Relaxed structures: I4/m Nb5Te4(100) on P6/mmm NdGa2(0001)

2 cells of Nb5Te4(100) on 5 of NdGa2(0001), with [001] along [1-100]; the film is strained by +2.4% and −0.5% in the plane and −1.5% along its normal. The learned potential PET-MAD placed the film on the substrate, for up to three pairs of terminations. DFT then relaxed up to 6 Å on each side of the interface, with the rest of the substrate held and the rest of the film rigid, and the same atoms of each slab alone.

The interface (30 Ga, 30 Nb, 15 Nd and 24 Te atoms), relaxed in r2SCAN+rVV10:
99
Lattice="0 7.33 0 -10.58 -3.665 0 0 0 43.2" pbc="T T F"
Ga -8.461 -2.453 7.068
Ga -10.578 -1.232 7.068
Ga -6.346 -1.232 7.068
Ga -10.577 1.212 7.068
Ga -6.345 1.212 7.068
Ga -2.113 1.212 7.068
Ga -8.462 2.433 7.068
Ga -4.23 2.433 7.068
Ga -4.229 4.877 7.068
Ga -2.114 6.098 7.068
Nd -8.457 -0.002 9.016
Nd -4.225 -0.002 9.016
Nd -10.573 3.663 9.016
Nd -6.341 3.663 9.016
Nd -2.109 3.663 9.016
Ga -8.464 -2.443 11.243
Ga -6.348 -1.222 11.243
Ga -6.348 1.222 11.243
Ga -2.116 1.222 11.243
Ga -8.464 2.443 11.243
Ga -4.232 2.443 11.243
Ga 0 2.443 11.243
Ga -4.232 4.887 11.243
Ga 0 4.887 11.243
Ga -2.116 6.108 11.243
Nd -8.459 0.022 13.35
Nd -4.232 0.001 13.32
Nd -6.353 3.68 13.339
Nd -2.117 3.665 13.341
Nd -10.573 3.655 13.355
Ga -10.567 -1.219 15.263
Ga -4.218 2.443 15.324
Ga -2.117 6.103 15.315
Ga -6.358 -1.232 15.407
Ga -8.485 2.471 15.468
Ga -2.104 1.223 15.646
Ga -6.357 1.269 15.584
Ga -4.235 4.872 15.575
Ga -8.462 -2.427 15.707
Ga -0.022 4.879 15.684
Nd -4.331 0.007 17.417
Nd -8.409 0.041 17.485
Nd -0.059 0.069 17.578
Nd -6.208 3.628 17.667
Nd -2.204 3.605 17.68
Te -2.311 6.308 19.429
Te -10.288 -1.13 19.517
Nb -4.113 1.244 20.42
Nb -4.124 4.211 20.384
Te -6.012 -0.95 21.073
Nb -1.563 1.138 21.104
Nb -1.617 4.17 21.13
Te -6.289 2.718 21.562
Nb -3.303 -0.965 22.286
Nb -3.404 2.662 22.488
Te -0.317 6.338 22.768
Te -0.461 2.665 23.113
Nb -5.314 4.685 23.444
Nb -5.322 0.707 23.453
Nb -2.124 0.674 24.264
Nb -2.12 4.684 24.252
Te -7.971 0.838 24.422
Te -7.965 4.544 24.419
Te -4.058 -0.984 25.344
Te -4.056 2.685 25.257
Nb -9.873 -0.988 25.51
Nb -9.873 2.677 25.51
Nb -6.682 -0.958 26.183
Nb -6.682 2.708 26.183
Te -1.028 0.834 26.811
Te -1.028 4.498 26.811
Nb -8.647 -2.814 27.44
Nb -8.647 0.851 27.44
Te -5.682 0.845 28.06
Te -5.682 4.51 28.06
Nb -0.035 2.645 28.694
Nb -0.035 6.31 28.694
Nb -7.421 -0.995 29.363
Nb -7.421 2.67 29.363
Te -2.724 2.705 29.562
Te -2.724 6.37 29.562
Te -9.278 -2.835 30.423
Te -9.278 0.831 30.423
Nb -4.64 0.861 30.612
Nb -4.64 4.526 30.612
Nb -1.37 0.86 31.266
Nb -1.37 4.525 31.266
Te -6.323 -0.977 32.038
Te -6.323 2.688 32.038
Nb -3.348 -0.97 32.373
Nb -3.348 2.695 32.373
Te -0.554 2.69 33.306
Te -0.554 6.355 33.306
Nb -5.018 0.855 33.826
Nb -5.018 4.52 33.826
Nb -2.537 0.857 34.364
Nb -2.537 4.522 34.364
Te -4.186 -0.977 35.936
Te -4.186 2.688 35.936

The strained slab of I4/m Nb5Te4(100) alone (30 Nb and 24 Te atoms), relaxed in r2SCAN+rVV10:
54
Lattice="0 7.33 0 -10.58 -3.665 0 0 0 30.24" pbc="T T F"
Te -2.525 2.744 6.64
Te -2.613 6.409 6.768
Nb -4.205 1.026 8.213
Nb -4.207 4.465 8.213
Nb -1.76 0.968 8.758
Nb -1.758 4.515 8.761
Te -6.176 -0.921 9.19
Te -6.239 2.743 9.341
Nb -3.385 -0.921 10.148
Nb -3.408 2.748 10.225
Te -0.388 6.408 10.522
Te -0.447 2.743 10.615
Nb -5.362 0.832 11.321
Nb -5.363 4.657 11.318
Nb -2.096 0.828 11.986
Nb -2.096 4.654 11.988
Te -8.017 -2.74 12.162
Te -8.016 0.91 12.164
Te -4.036 2.741 13.05
Te -4.031 -0.925 13.098
Nb -9.915 -0.93 13.222
Nb -9.915 2.735 13.222
Nb -6.723 -0.9 13.895
Nb -6.723 2.766 13.895
Te -1.069 0.891 14.523
Te -1.069 4.556 14.523
Nb -8.688 -2.756 15.153
Nb -8.688 0.909 15.153
Te -5.723 0.903 15.773
Te -5.723 4.568 15.773
Nb -0.076 2.703 16.407
Nb -0.076 6.368 16.407
Nb -7.463 -0.937 17.075
Nb -7.463 2.728 17.075
Te -2.765 -0.902 17.274
Te -2.765 2.763 17.274
Te -9.319 -2.776 18.136
Te -9.319 0.889 18.136
Nb -4.681 0.919 18.324
Nb -4.681 4.584 18.324
Nb -1.411 0.918 18.979
Nb -1.411 4.583 18.979
Te -6.364 -0.919 19.75
Te -6.364 2.746 19.75
Nb -3.389 -0.912 20.085
Nb -3.389 2.753 20.085
Te -0.595 2.748 21.018
Te -0.595 6.413 21.018
Nb -5.059 0.913 21.538
Nb -5.059 4.578 21.538
Nb -2.578 0.915 22.077
Nb -2.578 4.58 22.077
Te -4.227 -0.919 23.649
Te -4.227 2.746 23.649

The interface (30 Ga, 30 Nb, 15 Nd and 24 Te atoms), relaxed in r2SCAN+rVV10:
99
Lattice="0 7.33 0 -10.58 -3.665 0 0 0 43.2" pbc="T T F"
Nd -10.578 -3.664 6.978
Nd -8.462 0.001 6.978
Nd -4.23 0.001 6.978
Nd -6.346 3.666 6.978
Nd -2.114 3.666 6.978
Ga -8.46 -2.446 8.932
Ga -10.576 1.219 8.932
Ga -6.344 1.219 8.932
Ga -2.112 1.219 8.932
Ga -4.229 4.884 8.932
Ga -10.576 -1.225 8.957
Ga -6.344 -1.225 8.957
Ga -8.46 2.44 8.957
Ga -4.228 2.44 8.957
Ga -2.112 6.105 8.957
Nd -8.456 0 11.28
Nd -4.223 0 11.28
Nd -10.572 3.665 11.28
Nd -6.34 3.665 11.28
Nd -2.107 3.665 11.28
Ga -8.464 -2.443 13.498
Ga -6.348 -1.222 13.498
Ga -6.348 1.222 13.498
Ga -2.116 1.222 13.498
Ga -8.464 2.443 13.498
Ga -4.232 2.443 13.498
Ga 0 2.443 13.498
Ga -4.232 4.887 13.498
Ga 0 4.887 13.498
Ga -2.116 6.108 13.498
Nd -4.335 0.016 15.546
Nd -2.108 3.637 15.564
Nd -10.46 3.665 15.628
Nd -6.399 3.654 15.649
Nd -8.353 0.004 15.751
Ga -2.097 6.104 17.156
Ga -2.112 1.223 17.306
Ga -4.298 4.952 17.366
Ga -10.572 -1.213 17.522
Ga -4.323 2.393 17.46
Ga -0.004 4.879 17.551
Ga -8.462 -2.466 17.664
Ga -8.444 2.406 17.727
Ga -6.369 -1.256 17.973
Ga -6.332 1.183 18.185
Te -2.761 0.236 19.844
Te -3.41 3.901 19.757
Nb -5.106 -1.147 20.631
Nb -5.03 1.741 20.788
Te -6.843 3.946 21.631
Nb -2.06 5.491 21.632
Te -7.257 0.257 21.735
Nb -2.089 2.312 21.66
Nb -4.08 3.948 22.562
Nb -3.748 0.204 22.679
Te -0.75 0.242 23.13
Te -0.396 3.905 23.11
Nb -5.848 -1.339 23.687
Nb -5.809 1.836 23.672
Nb -2.503 2.271 24.382
Nb -2.497 5.531 24.378
Te -8.398 -1.602 24.738
Te -8.391 2.092 24.729
Te -4.55 3.901 25.393
Te -4.337 0.235 25.543
Nb -10.296 -3.436 25.767
Nb -10.296 0.229 25.767
Nb -7.105 0.26 26.44
Nb -7.105 3.925 26.44
Te -1.45 2.05 27.068
Te -1.45 5.715 27.068
Nb -9.07 -1.597 27.698
Nb -9.07 2.068 27.698
Te -6.105 -1.603 28.318
Te -6.105 2.062 28.318
Nb -0.458 0.197 28.952
Nb -0.458 3.862 28.952
Nb -7.845 0.222 29.62
Nb -7.845 3.887 29.62
Te -3.147 0.257 29.819
Te -3.147 3.922 29.819
Te -9.701 -1.618 30.681
Te -9.701 2.047 30.681
Nb -5.063 -1.587 30.869
Nb -5.063 2.078 30.869
Nb -1.793 2.077 31.524
Nb -1.793 5.742 31.524
Te -6.745 0.24 32.295
Te -6.745 3.905 32.295
Nb -3.771 0.247 32.63
Nb -3.771 3.912 32.63
Te -0.977 0.242 33.563
Te -0.977 3.907 33.563
Nb -5.441 -1.593 34.083
Nb -5.441 2.072 34.083
Nb -2.96 2.074 34.621
Nb -2.96 5.739 34.621
Te -4.609 0.24 36.194
Te -4.609 3.905 36.194
